Relaxed structures from a DFT study of an O vacancy in amorphous In-Ga-Zn oxide (In:Ga:Zn = 10:1:1)

They can include metastable forms and reference structures, such as a clean host or a free molecule. Learned potentials proposed many of the starting structures, and made any amorphous part.

A periodic cell (Ga6In60O104Zn6, charge +2), relaxed in r2SCAN:
176
Lattice="13.3438 0 0 0 13.3438 0 0 0 13.3438" pbc="T T T"
O 0.129 2.761 0.049
O 3.118 1.76 0.138
In 8.376 7.122 0.131
O 5.845 0.852 0.266
O 7.436 5.2 0.28
O 4.504 6.047 0.276
O 9.454 9.019 0.428
In 3.428 3.906 0.548
Ga 11.266 9.357 0.5
O 4.169 11.671 0.826
O 8.024 12.159 0.787
O 10.582 3.001 0.921
O 1.221 10.688 0.864
O 11.469 11.167 0.906
O 12.992 5.262 1.168
O 7.026 9.126 1.204
In 6.55 2.778 1.269
Ga 1.767 8.965 1.323
In 11.221 6.211 1.623
O 11.995 8.188 1.662
O 3.572 8.921 1.735
In 5.282 10.154 1.735
In 9.949 12.535 1.7
Zn 0.301 3.524 1.78
In 4.782 0.056 1.917
In 13.213 11.835 2.018
O 11.95 0.264 2.105
O 4.983 3.797 2.14
In 5.253 5.854 2.146
O 9.141 6.991 2.193
O 2.157 4.208 2.252
In 8.711 9.037 2.653
In 9.797 2.542 2.818
O 3.266 0.974 3.039
O 6.308 1.26 2.958
O 7.898 3.511 3.047
O 10.538 4.713 3.044
O 1.309 8.206 2.969
O 5.874 11.846 3.02
O 9.197 0.563 3.076
O 9.195 11.031 3.065
In 1.591 6.013 3.325
O 3.719 6.422 3.41
O 6.705 6.314 3.483
O 0.251 2.861 3.584
In 8.607 5.433 3.59
In 12.682 8.423 3.749
O 12.407 10.66 3.701
O 5.407 9.075 3.796
O 0.733 12.746 3.76
In 2.595 2.874 3.88
O 12.914 6.25 3.862
In 3.254 8.748 3.86
In 7.541 12.967 3.927
In 12.648 1.009 3.952
O 10.634 8.597 4.208
In 12.148 4.345 4.347
O 3.11 10.829 4.272
Zn 10.532 10.635 4.391
In 6.391 2.707 4.495
In 2.734 13.01 4.547
O 11.064 2.42 4.58
Ga 6.435 7.776 4.572
O 8.06 8.603 4.754
O 4.446 3.451 4.909
In 5.229 10.959 4.863
O 1.939 4.797 5.151
In 3.907 5.691 5.442
O 2.76 7.503 5.44
In 0.196 11.272 5.413
O 9.298 5.985 5.498
Ga 9.592 7.815 5.496
O 7.276 1.054 5.648
O 2.289 1.68 5.633
O 7.077 11.667 5.634
O 0.211 9.123 5.706
O 4.44 12.732 5.83
O 12.645 0.495 6.025
O 7.428 3.8 6.037
O 5.71 6.942 6.026
O 9.959 10.918 6.151
O 12.29 4.401 6.413
O 1.725 12.322 6.354
O 4.593 9.892 6.579
Zn 0.777 5.153 6.729
In 11.49 2.164 6.763
In 3.821 2.7 6.851
In 1.841 8.261 7.033
In 8.38 2.153 7.115
In 6.697 5.37 7.147
O 10.474 7.724 7.109
In 6.027 13.226 7.127
In 1.04 0.857 7.247
In 8.14 10.609 7.17
O 9.986 0.721 7.272
O 4.545 4.751 7.256
In 10.472 5.49 7.318
O 12.541 11.057 7.338
In 3.333 11.377 7.293
In 12.191 8.808 7.352
In 10.837 12.233 7.536
O 0.197 7.073 7.569
O 5.507 1.858 7.697
In 5.399 8.462 7.804
O 10.133 3.402 7.851
O 7.515 8.789 7.945
O 1.939 10.026 8.235
O 2.557 1.907 8.345
O 3.428 7.67 8.322
O 1.784 5.009 8.45
O 8.523 5.532 8.426
O 12.82 1.989 8.47
O 7.067 11.952 8.47
O 4.393 12.55 8.617
O 6.051 6.633 8.746
O 9.656 10.985 8.812
O 1.15 12.923 9.041
O 7.815 2.464 9.068
O 11.547 5.507 9.131
In 3.941 5.789 9.089
In 0.279 11.013 9.301
O 12.434 9.164 9.43
In 0.234 6.138 9.514
In 7.936 7.337 9.475
In 5.739 2.707 9.634
O 4.929 9.633 9.613
In 11.578 3.442 9.713
Ga 8.444 4.082 9.669
In 1.979 3.355 9.839
In 3.04 0.28 9.872
O 3.991 3.913 9.975
In 2.888 9.109 9.975
Zn 8.545 12.042 9.993
O 11.995 12.168 10.122
In 13.064 0.693 10.316
In 10.545 9.652 10.268
In 5.618 11.749 10.272
O 9.707 7.779 10.398
O 0.145 4.152 10.544
O 6.804 4.372 10.472
O 1.686 7.409 10.523
O 4.785 1.216 10.698
O 1.631 1.548 10.906
O 9.799 4.296 10.907
Zn 10.733 6.24 11.015
O 4.519 6.664 11.006
O 7.282 13.025 10.968
O 11.546 1.907 11.087
O 1.352 10.27 11.051
O 3.683 12.096 11.197
In 5.543 8.58 11.403
O 12.611 6.58 11.489
O 9.555 11.036 11.541
In 0.2 8.516 11.633
O 7.194 7.29 11.665
O 6.507 10.368 11.698
In 5.902 5.326 12.062
O 3.615 9.049 12.118
O 11.855 9.632 12.108
In 11.46 11.963 12.176
Ga 4.646 1.633 12.442
In 2.928 6.906 12.403
In 0.138 4.865 12.542
O 2.21 4.907 12.489
O 13.141 0.017 12.569
In 2.814 11.001 12.69
In 7.904 0.385 12.775
Zn 1.369 1.344 12.835
O 5.201 3.401 12.757
In 9.234 4.045 12.973
In 8.068 10.453 12.998
O 10.173 0.114 13.065
O 10.169 5.985 13.076
In 11.7 1.579 13.218
O 8.056 2.38 13.261
O 1.287 7.839 13.332

A periodic cell (Ga6In60O104Zn6, charge +2), relaxed in HSE06:
176
Lattice="13.3438 0 0 0 13.3438 0 0 0 13.3438" pbc="T T T"
O 0.103 2.775 0.043
O 3.1 1.799 0.129
In 8.424 7.098 0.059
O 7.479 5.203 0.214
O 5.821 0.868 0.294
O 4.533 6.073 0.283
O 9.436 8.998 0.365
Ga 11.248 9.349 0.485
In 3.435 3.918 0.556
O 4.178 11.675 0.84
O 8.038 12.155 0.769
O 10.55 2.965 0.917
O 1.246 10.699 0.89
O 11.483 11.154 0.885
O 12.983 5.265 1.142
O 7.014 9.195 1.21
In 6.542 2.769 1.286
Ga 1.786 8.974 1.343
In 11.222 6.207 1.59
O 11.967 8.18 1.657
In 9.948 12.518 1.708
Zn 0.315 3.543 1.77
O 3.583 8.944 1.774
In 5.282 10.179 1.771
In 4.772 0.06 1.934
O 4.995 3.821 2.125
O 9.136 6.991 2.144
In 13.203 11.798 2.053
O 11.936 0.198 2.166
In 5.229 5.868 2.161
O 2.173 4.204 2.274
In 8.679 9.015 2.603
In 9.785 2.522 2.818
O 6.282 1.295 2.988
O 10.546 4.728 3.012
O 1.324 8.194 2.979
O 9.281 10.944 2.993
O 9.153 0.546 3.063
O 3.262 0.959 3.056
O 7.91 3.516 3.063
O 5.862 11.878 3.05
In 1.613 5.998 3.35
O 6.715 6.327 3.447
O 3.719 6.423 3.438
O 0.248 2.863 3.572
In 8.619 5.447 3.552
In 12.702 8.39 3.744
O 12.444 10.615 3.717
O 5.413 9.086 3.828
O 0.735 12.724 3.783
In 12.668 1.011 3.948
In 2.602 2.866 3.889
O 12.951 6.225 3.866
In 3.261 8.757 3.883
In 7.493 13.035 3.968
O 10.694 8.551 4.245
In 12.133 4.339 4.324
O 3.122 10.826 4.302
Zn 10.535 10.565 4.387
O 11.061 2.419 4.546
In 6.394 2.738 4.519
Ga 6.447 7.768 4.564
In 2.732 13.004 4.565
O 8.091 8.557 4.705
O 4.446 3.452 4.916
In 5.232 10.966 4.888
O 1.957 4.807 5.17
In 0.223 11.235 5.417
In 3.903 5.707 5.466
O 9.317 5.953 5.469
O 2.795 7.532 5.472
Ga 9.609 7.776 5.479
O 2.302 1.68 5.633
O 7.072 11.691 5.638
O 7.255 1.079 5.679
O 0.221 9.104 5.731
O 4.433 12.727 5.853
O 12.678 0.571 6.014
O 5.728 6.93 6.016
O 7.408 3.798 6.072
O 9.914 10.919 6.129
O 12.272 4.398 6.384
O 1.724 12.313 6.362
O 4.617 9.916 6.612
Zn 0.757 5.146 6.727
In 11.499 2.176 6.754
In 3.813 2.708 6.85
In 8.394 2.16 7.123
O 10.482 7.693 7.097
In 1.838 8.249 7.055
O 10 0.725 7.239
In 1.044 0.85 7.248
In 6.682 5.371 7.157
In 8.121 10.634 7.185
In 6.001 13.238 7.15
O 4.537 4.758 7.26
In 10.464 5.474 7.316
In 12.187 8.788 7.345
O 12.523 11.076 7.309
In 3.331 11.374 7.306
In 10.807 12.221 7.485
O 0.2 7.076 7.591
O 5.465 1.85 7.718
O 10.135 3.395 7.831
In 5.389 8.466 7.815
O 7.498 8.816 7.95
O 1.941 10.019 8.236
O 2.546 1.9 8.33
O 3.429 7.66 8.334
O 1.762 5.004 8.448
O 8.514 5.533 8.426
O 12.814 1.995 8.477
O 7.052 11.975 8.476
O 4.375 12.539 8.641
O 6.056 6.647 8.739
O 9.655 11.012 8.808
O 1.147 12.92 9.039
O 7.79 2.477 9.052
O 11.555 5.483 9.123
In 3.948 5.79 9.101
In 0.274 11.011 9.293
In 7.946 7.354 9.448
O 12.413 9.196 9.394
In 0.243 6.131 9.52
In 5.711 2.708 9.633
O 4.909 9.623 9.623
In 11.584 3.438 9.708
Ga 8.415 4.086 9.673
In 1.959 3.34 9.799
In 3.033 0.275 9.884
O 3.958 3.912 9.949
In 2.88 9.104 9.982
Zn 8.542 12.051 10.008
O 12.025 12.155 10.161
In 13.057 0.686 10.31
In 10.55 9.668 10.266
In 5.61 11.746 10.284
O 9.714 7.792 10.367
O 6.768 4.367 10.459
O 1.691 7.412 10.533
O 0.155 4.152 10.551
O 4.762 1.237 10.714
O 1.62 1.545 10.884
O 9.779 4.279 10.896
Zn 10.745 6.244 10.984
O 4.524 6.658 11.016
O 1.358 10.259 11.042
O 7.271 13.016 10.997
O 11.54 1.909 11.066
O 3.685 12.105 11.219
In 5.545 8.578 11.394
O 12.629 6.583 11.471
O 9.57 11.038 11.54
O 7.202 7.303 11.636
In 0.217 8.516 11.65
O 6.53 10.353 11.659
In 5.909 5.328 12.065
O 3.632 9.051 12.125
O 11.859 9.602 12.099
In 11.466 11.968 12.19
In 2.946 6.917 12.414
Ga 4.637 1.654 12.455
In 0.151 4.874 12.534
O 2.212 4.946 12.549
O 13.121 0.048 12.561
In 2.837 10.993 12.701
In 7.895 0.386 12.792
Zn 1.352 1.378 12.816
O 5.195 3.418 12.763
In 9.232 4.022 12.958
O 10.196 5.955 13.048
In 8.062 10.46 12.982
O 10.181 0.111 13.082
In 11.685 1.591 13.18
O 8.034 2.374 13.274
O 1.318 7.868 13.336

A periodic cell (Ga6In60O104Zn6, charge +2), relaxed in r2SCAN:
176
Lattice="13.3438 0 0 0 13.3438 0 0 0 13.3438" pbc="T T T"
In 11.737 1.553 0
O 1.301 7.827 0.005
O 0.157 2.753 0.082
In 8.374 7.125 0.137
O 3.132 1.76 0.151
O 5.857 0.853 0.269
O 7.44 5.2 0.284
O 4.505 6.04 0.283
O 9.459 9.02 0.431
Ga 11.271 9.364 0.521
In 3.433 3.903 0.56
O 1.249 10.679 0.838
O 4.18 11.682 0.828
O 8.021 12.157 0.783
O 10.581 3.018 0.943
O 11.443 11.172 0.947
O 12.988 5.26 1.182
O 7.028 9.125 1.203
In 6.556 2.78 1.28
Ga 1.784 8.973 1.327
In 11.214 6.209 1.624
O 12.002 8.175 1.657
O 3.591 8.924 1.741
In 5.293 10.164 1.736
In 9.918 12.54 1.739
Zn 0.309 3.534 1.809
In 13.253 12.044 1.803
In 4.779 0.069 1.915
O 11.822 0.364 2.174
O 4.99 3.802 2.152
In 5.257 5.859 2.153
O 9.136 6.989 2.194
O 2.163 4.221 2.267
In 8.705 9.035 2.66
In 9.802 2.535 2.837
O 3.268 0.999 3.04
O 6.287 1.273 2.967
O 1.324 8.207 2.969
O 5.859 11.856 3.035
O 9.145 0.575 3.1
O 7.901 3.514 3.062
O 10.54 4.725 3.053
O 9.172 11.026 3.077
In 1.597 6.025 3.349
O 3.728 6.425 3.424
O 6.706 6.311 3.499
O 0.248 2.883 3.616
In 8.611 5.435 3.606
In 12.692 8.449 3.725
O 12.425 10.686 3.657
O 0.726 12.802 3.672
O 5.416 9.081 3.808
In 2.594 2.89 3.897
O 12.924 6.267 3.88
In 3.264 8.746 3.861
In 12.636 1.03 3.982
In 7.507 12.982 3.954
O 10.642 8.593 4.196
Zn 10.569 10.634 4.346
O 3.093 10.826 4.282
In 12.142 4.374 4.366
In 6.379 2.725 4.497
In 2.725 13.011 4.514
O 11.052 2.454 4.611
Ga 6.44 7.778 4.582
O 8.068 8.595 4.761
O 4.44 3.466 4.931
In 5.22 10.959 4.874
O 1.942 4.805 5.177
In 0.213 11.255 5.34
O 2.763 7.507 5.445
In 3.914 5.699 5.456
O 9.321 5.985 5.511
Ga 9.61 7.817 5.495
O 2.292 1.692 5.648
O 7.243 1.068 5.662
O 0.216 9.12 5.7
O 7.061 11.678 5.659
O 4.421 12.739 5.824
O 7.422 3.814 6.048
O 5.714 6.951 6.041
O 12.619 0.512 6.051
O 9.943 10.903 6.105
O 1.703 12.329 6.305
O 12.286 4.411 6.438
O 4.583 9.898 6.589
In 11.476 2.213 6.777
Zn 0.782 5.161 6.756
In 3.809 2.719 6.88
In 1.843 8.264 7.037
In 8.363 2.164 7.114
O 10.482 7.738 7.115
In 6.006 13.229 7.136
O 9.975 0.752 7.244
In 1.047 0.863 7.22
In 6.698 5.382 7.168
In 8.151 10.626 7.183
O 4.545 4.761 7.278
In 12.198 8.828 7.346
O 12.55 11.08 7.316
In 3.311 11.39 7.274
In 10.48 5.508 7.353
In 10.845 12.265 7.392
O 0.2 7.079 7.588
O 5.487 1.86 7.718
In 5.404 8.474 7.813
O 10.125 3.418 7.909
O 7.524 8.814 7.969
O 1.94 10.033 8.23
O 3.43 7.674 8.328
O 2.532 1.919 8.377
O 8.528 5.545 8.445
O 12.803 2.013 8.478
O 1.786 5.002 8.485
O 7.072 11.964 8.481
O 4.387 12.543 8.61
O 6.056 6.649 8.76
O 9.719 11.071 8.795
O 1.165 12.923 8.993
O 7.811 2.455 9.072
In 3.933 5.794 9.105
O 11.55 5.511 9.172
In 0.289 11.014 9.3
O 12.429 9.194 9.423
In 0.239 6.139 9.535
In 7.942 7.349 9.49
In 5.744 2.708 9.649
O 4.937 9.633 9.622
Ga 8.459 4.072 9.665
In 11.572 3.436 9.781
In 3.045 0.272 9.876
In 1.99 3.349 9.902
O 3.996 3.914 9.996
In 2.894 9.113 9.978
Zn 8.575 12.09 9.976
In 13.088 0.732 10.22
In 10.552 9.682 10.268
In 5.633 11.743 10.269
O 12.131 12.197 10.287
O 9.72 7.803 10.401
O 6.82 4.371 10.477
O 1.692 7.413 10.534
O 0.146 4.138 10.57
O 4.776 1.22 10.705
O 9.812 4.253 10.918
O 1.605 1.487 10.962
Zn 10.746 6.266 11.034
O 4.526 6.66 11.015
O 1.364 10.266 11.043
O 7.293 13.034 10.968
O 11.646 1.867 11.179
O 3.694 12.086 11.191
In 5.546 8.581 11.413
O 12.629 6.582 11.51
O 9.569 11.058 11.535
O 7.202 7.292 11.668
In 0.214 8.524 11.662
O 6.512 10.37 11.705
In 5.908 5.322 12.066
O 3.622 9.046 12.124
O 11.862 9.636 12.128
In 11.471 11.965 12.247
In 2.934 6.901 12.409
Ga 4.655 1.634 12.451
O 2.22 4.892 12.481
In 0.147 4.856 12.565
In 2.824 11.001 12.692
In 7.911 0.387 12.779
O 5.209 3.401 12.766
Zn 1.372 1.274 12.918
In 9.239 4.042 12.986
In 8.083 10.454 12.991
O 10.189 0.122 13.091
O 10.167 5.988 13.067
O 13.239 13.218 13.114
O 8.063 2.379 13.274

A periodic cell (Ga6In60O104Zn6, charge +2), relaxed in HSE06:
176
Lattice="13.3438 0 0 0 13.3438 0 0 0 13.3438" pbc="T T T"
In 11.736 1.546 -0.001
O 1.334 7.86 0.012
O 3.116 1.798 0.142
O 0.137 2.762 0.082
In 8.428 7.097 0.066
O 7.492 5.197 0.216
O 5.835 0.873 0.295
O 4.542 6.071 0.29
O 9.442 8.999 0.37
Ga 11.252 9.359 0.509
In 3.441 3.914 0.568
O 4.201 11.688 0.839
O 8.034 12.156 0.764
O 10.553 2.977 0.949
O 1.282 10.697 0.85
O 11.455 11.163 0.928
O 12.982 5.264 1.153
O 7.018 9.196 1.212
In 6.552 2.775 1.295
Ga 1.801 8.991 1.349
In 11.222 6.208 1.596
O 11.975 8.173 1.655
In 9.915 12.524 1.745
Zn 0.329 3.558 1.8
O 3.601 8.946 1.776
In 5.292 10.188 1.777
In 13.25 12.044 1.803
In 4.781 0.072 1.932
O 5.004 3.826 2.135
O 9.133 6.99 2.144
O 11.807 0.333 2.205
In 5.23 5.874 2.171
O 2.184 4.223 2.291
In 8.676 9.013 2.615
In 9.791 2.513 2.842
O 6.271 1.308 2.996
O 10.55 4.746 3.024
O 1.336 8.207 2.981
O 9.242 10.95 3.014
O 9.112 0.554 3.094
O 3.273 0.984 3.054
O 7.915 3.519 3.08
O 5.858 11.886 3.064
In 1.614 6.018 3.376
O 6.717 6.324 3.462
O 3.726 6.43 3.452
O 0.247 2.896 3.607
In 8.624 5.45 3.567
In 12.707 8.436 3.72
O 12.441 10.663 3.678
O 0.726 12.795 3.667
O 5.423 9.089 3.84
In 2.607 2.882 3.903
O 12.955 6.252 3.878
In 3.271 8.757 3.882
In 12.657 1.044 3.966
In 7.468 13.042 3.993
O 10.692 8.554 4.229
In 12.128 4.376 4.345
O 3.124 10.831 4.282
Zn 10.561 10.577 4.354
In 6.386 2.753 4.522
In 2.722 12.994 4.514
O 11.051 2.457 4.581
Ga 6.451 7.767 4.576
O 8.096 8.548 4.716
O 4.443 3.471 4.935
In 5.227 10.967 4.896
O 1.958 4.819 5.196
In 0.206 11.24 5.348
In 3.907 5.715 5.481
O 9.335 5.952 5.484
O 2.791 7.537 5.473
Ga 9.626 7.777 5.479
O 2.312 1.693 5.643
O 7.228 1.09 5.694
O 0.216 9.114 5.726
O 7.055 11.701 5.666
O 4.411 12.732 5.846
O 12.666 0.595 6.028
O 5.728 6.936 6.03
O 7.4 3.808 6.086
O 9.897 10.903 6.102
O 1.701 12.312 6.294
O 12.269 4.413 6.411
O 4.599 9.916 6.614
In 11.488 2.219 6.765
Zn 0.762 5.154 6.755
In 3.803 2.726 6.874
In 8.382 2.169 7.123
O 10.491 7.702 7.104
In 1.834 8.257 7.053
O 9.995 0.749 7.218
In 1.061 0.852 7.206
In 6.682 5.379 7.178
In 8.125 10.642 7.199
In 5.981 13.238 7.155
O 4.534 4.766 7.282
In 12.189 8.811 7.34
O 12.526 11.107 7.296
In 3.304 11.387 7.28
In 10.471 5.487 7.353
In 10.802 12.241 7.387
O 0.2 7.087 7.612
O 5.442 1.848 7.737
In 5.388 8.473 7.821
O 10.124 3.406 7.879
O 7.501 8.832 7.973
O 1.941 10.028 8.23
O 3.425 7.663 8.336
O 2.518 1.912 8.356
O 8.518 5.54 8.449
O 12.788 2.025 8.489
O 1.762 4.999 8.483
O 7.051 11.98 8.487
O 4.365 12.531 8.629
O 6.056 6.658 8.751
O 9.701 11.075 8.805
O 1.163 12.921 8.98
O 7.785 2.464 9.056
In 3.935 5.793 9.116
O 11.556 5.48 9.169
In 0.286 11.014 9.294
O 12.401 9.232 9.388
In 0.247 6.133 9.541
In 7.947 7.361 9.466
In 5.714 2.708 9.645
O 4.914 9.62 9.628
Ga 8.428 4.07 9.671
In 11.574 3.426 9.787
In 3.038 0.265 9.886
In 1.966 3.331 9.856
O 3.958 3.91 9.97
In 2.885 9.106 9.982
Zn 8.56 12.082 10.002
In 13.081 0.733 10.199
In 10.552 9.683 10.277
In 5.621 11.734 10.274
O 12.163 12.199 10.321
O 9.722 7.804 10.374
O 6.781 4.364 10.462
O 1.698 7.413 10.546
O 0.158 4.136 10.578
O 4.75 1.241 10.719
O 1.592 1.479 10.94
O 9.793 4.218 10.907
Zn 10.764 6.268 11.005
O 4.531 6.652 11.024
O 1.368 10.253 11.03
O 7.276 13.023 10.998
O 11.659 1.864 11.18
O 3.696 12.091 11.208
In 5.55 8.576 11.401
O 12.65 6.585 11.492
O 9.585 11.056 11.541
O 7.208 7.301 11.642
In 0.235 8.522 11.682
O 6.549 10.346 11.65
In 5.919 5.323 12.071
O 3.641 9.049 12.128
O 11.87 9.609 12.123
In 11.473 11.97 12.257
In 2.955 6.914 12.424
Ga 4.646 1.655 12.463
O 2.224 4.935 12.547
In 0.162 4.859 12.557
In 2.853 10.992 12.704
In 7.9 0.39 12.794
O 5.203 3.419 12.771
Zn 1.357 1.299 12.903
In 9.249 4.011 12.975
O 10.201 5.954 13.039
In 8.072 10.459 12.982
O 10.195 0.117 13.102
O 13.231 13.228 13.149
O 8.044 2.371 13.288

A periodic cell (Ga6In60O104Zn6, charge +2), relaxed in r2SCAN:
176
Lattice="13.3438 0 0 0 13.3438 0 0 0 13.3438" pbc="T T T"
O 3.286 1.571 0.1
O 4.181 5.701 0.124
In 8.305 7.098 0.171
O 5.959 0.853 0.254
In 11.888 1.534 0.304
O 0.401 2.604 0.346
O 6.497 9.23 0.353
In 3.218 3.712 0.488
O 6.894 5.597 0.498
O 9.319 9.037 0.514
Ga 11.189 9.327 0.478
O 8.097 12.165 0.685
O 1.201 10.684 0.82
O 4.129 11.875 0.774
O 11.467 11.146 0.882
O 12.839 5.137 1.09
Ga 1.769 8.946 1.244
O 10.671 2.935 1.288
In 6.759 2.668 1.37
O 3.56 8.996 1.641
In 5.225 10.269 1.63
O 4.995 3.629 1.671
In 11.129 6.094 1.707
O 11.755 8.133 1.718
In 9.96 12.527 1.699
In 5.31 5.708 1.941
In 4.782 0.167 1.981
Zn 0.256 3.599 1.963
O 11.969 0.205 2.137
In 13.226 11.753 2.082
O 9.055 6.914 2.235
O 2.174 4.18 2.293
In 9.248 8.911 2.821
O 1.335 8.155 2.884
O 9.135 0.579 3.025
O 6.308 1.305 3.01
O 9.339 10.979 3.04
O 5.905 11.895 2.962
O 3.221 0.984 3.058
In 9.765 2.586 3.085
O 7.872 3.564 3.102
O 3.826 6.393 3.271
O 10.498 4.801 3.357
In 1.711 6.016 3.396
O 6.586 6.177 3.555
O 5.451 9.107 3.625
O 12.537 10.423 3.558
O 0.228 2.762 3.695
In 3.299 8.749 3.743
In 8.563 5.523 3.823
O 13.018 6.147 3.844
In 12.724 8.313 3.76
O 0.72 12.726 3.8
In 7.535 13.015 3.943
In 2.526 2.843 3.952
O 3.224 10.836 4.122
In 12.484 0.851 4.176
O 10.698 8.387 4.315
Ga 6.459 7.798 4.43
Zn 10.655 10.849 4.428
In 12.221 4.274 4.49
In 2.737 12.925 4.503
In 6.405 2.773 4.563
O 8.054 8.657 4.626
O 11.024 2.401 4.744
O 4.484 3.538 4.803
In 5.296 10.935 4.803
O 2.042 4.765 5.211
O 11.549 12.418 5.189
In 4.069 5.722 5.333
O 2.764 7.473 5.302
In 0.072 11.262 5.394
O 7.128 11.707 5.594
O 7.256 1.113 5.669
O 2.571 1.637 5.692
O 0.244 9.115 5.718
O 8.899 6.272 5.793
Ga 9.521 8.2 5.761
O 4.453 12.666 5.819
O 7.476 3.869 6.028
O 5.724 7.095 5.975
O 12.984 1.131 6.235
O 9.875 10.237 6.166
O 1.724 12.253 6.316
O 12.344 4.468 6.545
O 4.619 9.895 6.516
Zn 0.874 5.167 6.785
In 3.868 2.878 6.866
In 1.895 8.272 6.944
In 11.476 2.235 7.003
In 6.955 5.639 7.002
In 8.396 2.235 7.133
In 5.988 13.316 7.07
In 1.339 0.833 7.229
O 4.653 4.832 7.192
O 10.552 7.708 7.227
In 8.094 10.67 7.204
In 10.79 12.19 7.185
O 9.929 0.732 7.254
In 3.351 11.338 7.284
In 10.444 5.581 7.366
In 12.261 8.791 7.39
O 12.524 11.011 7.423
O 0.284 7.078 7.574
O 5.451 1.887 7.755
O 10.049 3.519 7.8
In 5.411 8.508 7.803
O 7.535 8.811 7.894
O 1.966 10.012 8.234
O 3.448 7.724 8.263
O 2.573 2.095 8.419
O 7.04 12.067 8.401
O 1.912 5.061 8.507
O 8.506 5.669 8.549
O 4.337 12.564 8.65
O 6.075 6.674 8.723
O 9.672 11.161 8.734
O 12.228 1.891 9.025
In 4.01 5.858 8.993
O 1.244 12.977 9.04
O 7.766 2.635 9.063
O 11.52 5.607 9.169
In 0.326 11.027 9.271
In 0.229 6.126 9.503
In 7.909 7.504 9.547
O 12.49 9.153 9.493
O 4.887 9.729 9.588
In 5.746 2.777 9.679
Ga 8.298 4.249 9.747
In 3.106 0.454 9.822
In 11.463 3.59 9.911
In 2.927 9.069 9.995
Zn 8.577 12.134 9.989
In 2.105 3.51 10.071
O 4.117 4.106 10.107
In 5.701 11.714 10.097
In 10.59 9.79 10.19
O 12.113 12.144 10.234
In 13.165 0.649 10.367
O 0.145 4.148 10.4
O 1.654 7.423 10.501
O 9.697 7.95 10.457
O 4.715 1.443 10.785
O 6.779 4.283 10.807
O 9.712 4.472 10.854
O 7.283 13.133 10.945
O 1.655 1.596 10.957
Zn 10.72 6.387 10.978
O 4.434 6.909 10.991
O 1.388 10.338 11.04
O 6.943 10.33 11.119
O 12.594 6.52 11.52
O 9.639 11.152 11.509
O 3.858 12.472 11.472
O 7.181 7.317 11.613
In 0.145 8.509 11.583
In 5.598 8.807 11.667
O 11.575 3.033 12.023
In 5.813 5.617 11.985
O 3.624 9.259 12.095
O 11.811 9.588 12.12
In 11.503 11.982 12.228
O 2.046 4.614 12.273
In 2.743 6.696 12.277
Ga 4.563 0.657 12.414
O 13.144 0.116 12.509
In 13.229 4.535 12.484
In 8.036 0.456 12.731
In 2.749 11.077 12.671
Zn 1.476 1.245 12.881
In 9.757 3.786 12.892
In 8.073 10.485 12.853
O 10.269 0.232 13.063
O 8.144 2.504 13.208
O 10.029 5.877 13.176
O 1.288 7.826 13.254
